Relaxed point defects in ScGeSe3 (R-3)

Each is one defect in a periodic cell, named by the atoms that it adds and removes. Nearby atoms may have rearranged, and its site needn't be the most stable one. Unless it was free, the lattice is the bulk crystal's, which may come from another functional.

One Se vacancy (Ge14Sc14Se41), relaxed in HSE06+D3(BJ):
69
Lattice="3.2426 9.3605 -6.4407 -6.4851 7.4884 6.4407 9.7277 1.8721 6.4407" pbc="T T T"
Ge 3.018 9.789 -4.853
Se 1.006 5.681 -1.818
Se 4.381 7.615 -1.735
Se 7.649 9.249 -1.742
Se 1.156 9.265 -1.723
Se 4.169 11.2 -1.738
Se 1.101 13.22 -1.734
Ge 3.29 5.611 -1.194
Ge -0.017 11.235 -1.156
Ge 6.456 11.187 -1.194
Sc 0.148 3.858 -0.183
Sc 6.501 7.479 -0.052
Sc -0.006 7.513 -0.028
Sc 3.244 9.352 0.038
Sc 3.221 13.103 -0.042
Sc 9.759 9.348 0.05
Sc -0.023 14.986 0.061
Ge 3.223 5.6 1.143
Ge 6.488 11.248 1.145
Ge -0.004 11.23 1.179
Se -1.021 16.884 1.635
Se 2.084 3.594 1.682
Se -0.914 5.52 1.66
Se 5.506 5.632 1.718
Se 2.081 7.571 1.718
Se 8.547 7.555 1.731
Se -1.122 9.227 1.734
Se 5.388 9.246 1.709
Se 11.863 9.333 1.659
Se 2.287 11.245 1.723
Se 8.784 11.277 1.698
Se 5.311 13.196 1.718
Se 2.127 14.85 1.736
Se -1.158 13.19 1.758
Se 4.25 3.866 4.634
Se 7.47 1.824 4.747
Se 1.174 5.514 4.729
Se 7.676 5.464 4.732
Se -2.263 7.438 4.702
Se 4.212 7.439 4.708
Se -5.347 9.442 4.715
Se 1.137 9.466 4.723
Se 7.615 9.467 4.71
Se -2.049 11.127 4.71
Se 4.417 11.128 4.722
Se 0.973 13.061 4.723
Se 7.43 13.094 4.729
Se 4.373 15.086 4.714
Se 7.601 16.85 4.817
Ge 0.005 7.483 5.285
Ge 6.5 7.467 5.257
Ge 3.256 13.102 5.279
Sc 6.302 3.678 6.191
Sc -3.24 9.318 6.392
Sc 3.263 9.351 6.405
Sc 6.483 15.019 6.435
Sc 3.22 5.632 6.5
Sc 0.015 11.216 6.492
Sc 6.482 11.233 6.487
Ge 6.514 7.439 7.585
Ge 0.007 7.476 7.62
Ge 3.254 13.092 7.612
Se 5.451 5.397 8.094
Se 2.304 7.513 8.18
Se 5.355 9.404 8.164
Se -1.142 9.45 8.17
Se 2.146 11.093 8.169
Se 5.536 13.123 8.174
Ge 3.224 9.416 12.087
